Relaxed crystal structures

Li2CdGeS4 (Pmn21), relaxed in r2SCANh:
{"group": "Pmn2_1", "cell": {"a": 7.758, "b": 6.853, "c": 6.394}, "sites": [["Li", "4b", 0.2461, 0.1699, 0], ["Cd", "2a", 0, 0.352, 0.499], ["Ge", "2a", 0, 0.6736, 1.0012], ["S", "2a", 0, 0.3657, 0.8984], ["S", "2a", 0, 0.6924, 0.347], ["S", "4b", 0.2288, 0.8313, 0.8801]]}

Mg2SnGeN4 (Pmn21), relaxed in r2SCANh:
{"group": "Pmn2_1", "cell": {"a": 6.515, "b": 5.841, "c": 5.312}, "sites": [["Mg", "4b", 0.249, 0.1656, 0], ["Sn", "2a", 0, 0.3462, 0.496], ["Ge", "2a", 0, 0.6666, 0.9934], ["N", "2a", 0, 0.3645, 0.1069], ["N", "2a", 0, 0.6688, 0.6445], ["N", "4b", 0.234, 0.8234, 0.1057]]}

Cu2ZnGeSe2S2 (Pmn21), relaxed in r2SCANh:
{"group": "Pmn2_1", "cell": {"a": 7.668, "b": 6.653, "c": 6.303}, "sites": [["Cu", "4b", 0.2488, 0.1898, 0], ["Zn", "2a", 0, 0.3546, 0.4861], ["Ge", "2a", 0, 0.6624, 0.9898], ["Se", "4b", 0.2471, 0.8375, 0.1185], ["S", "2a", 0, 0.3465, 0.1133], ["S", "2a", 0, 0.6762, 0.6319]]}

Cu2ZnGeS4 (Pmn21), relaxed in r2SCANh:
{"group": "Pmn2_1", "cell": {"a": 7.411, "b": 6.49, "c": 6.17}, "sites": [["Cu", "4b", 0.249, 0.1706, 0], ["Zn", "2a", 0, 0.3444, 0.4917], ["Ge", "2a", 0, 0.6676, 0.992], ["S", "2a", 0, 0.3441, 0.8717], ["S", "2a", 0, 0.6774, 0.3545], ["S", "4b", 0.2431, 0.8368, 0.8698]]}

Mg2GeSiN4 (Pmn21), relaxed in r2SCANh:
{"group": "Pmn2_1", "cell": {"a": 6.122, "b": 5.689, "c": 5.069}, "sites": [["Mg", "4b", 0.2497, 0.1687, 0], ["Ge", "2a", 0, 0.3495, 0.4903], ["Si", "2a", 0, 0.657, 0.9898], ["N", "2a", 0, 0.3771, 0.1262], ["N", "2a", 0, 0.6391, 0.6484], ["N", "4b", 0.2398, 0.8117, 0.0854]]}

Li2CdGeO4 (Pmn21), relaxed in r2SCANh:
{"group": "Pmn2_1", "cell": {"a": 6.642, "b": 5.426, "c": 5.116}, "sites": [["Li", "4b", 0.25, 0.1705, 0], ["Cd", "2a", 0, 0.6833, 0.0042], ["Ge", "2a", 0, 0.3141, 0.4936], ["O", "2a", 0, 0.2963, 0.151], ["O", "2a", 0, 0.6306, 0.5737], ["O", "4b", 0.2124, 0.1654, 0.6216]]}

Li2ZnGeO4 (Pmn21), relaxed in r2SCANh:
{"group": "Pmn2_1", "cell": {"a": 6.217, "b": 5.454, "c": 5.01}, "sites": [["Li", "4b", 0.249, 0.1662, 0], ["Zn", "2a", 0, 0.3328, 0.4984], ["Ge", "2a", 0, 0.6703, 0.9941], ["O", "2a", 0, 0.365, 0.106], ["O", "2a", 0, 0.6697, 0.644], ["O", "4b", 0.2304, 0.8244, 0.1086]]}
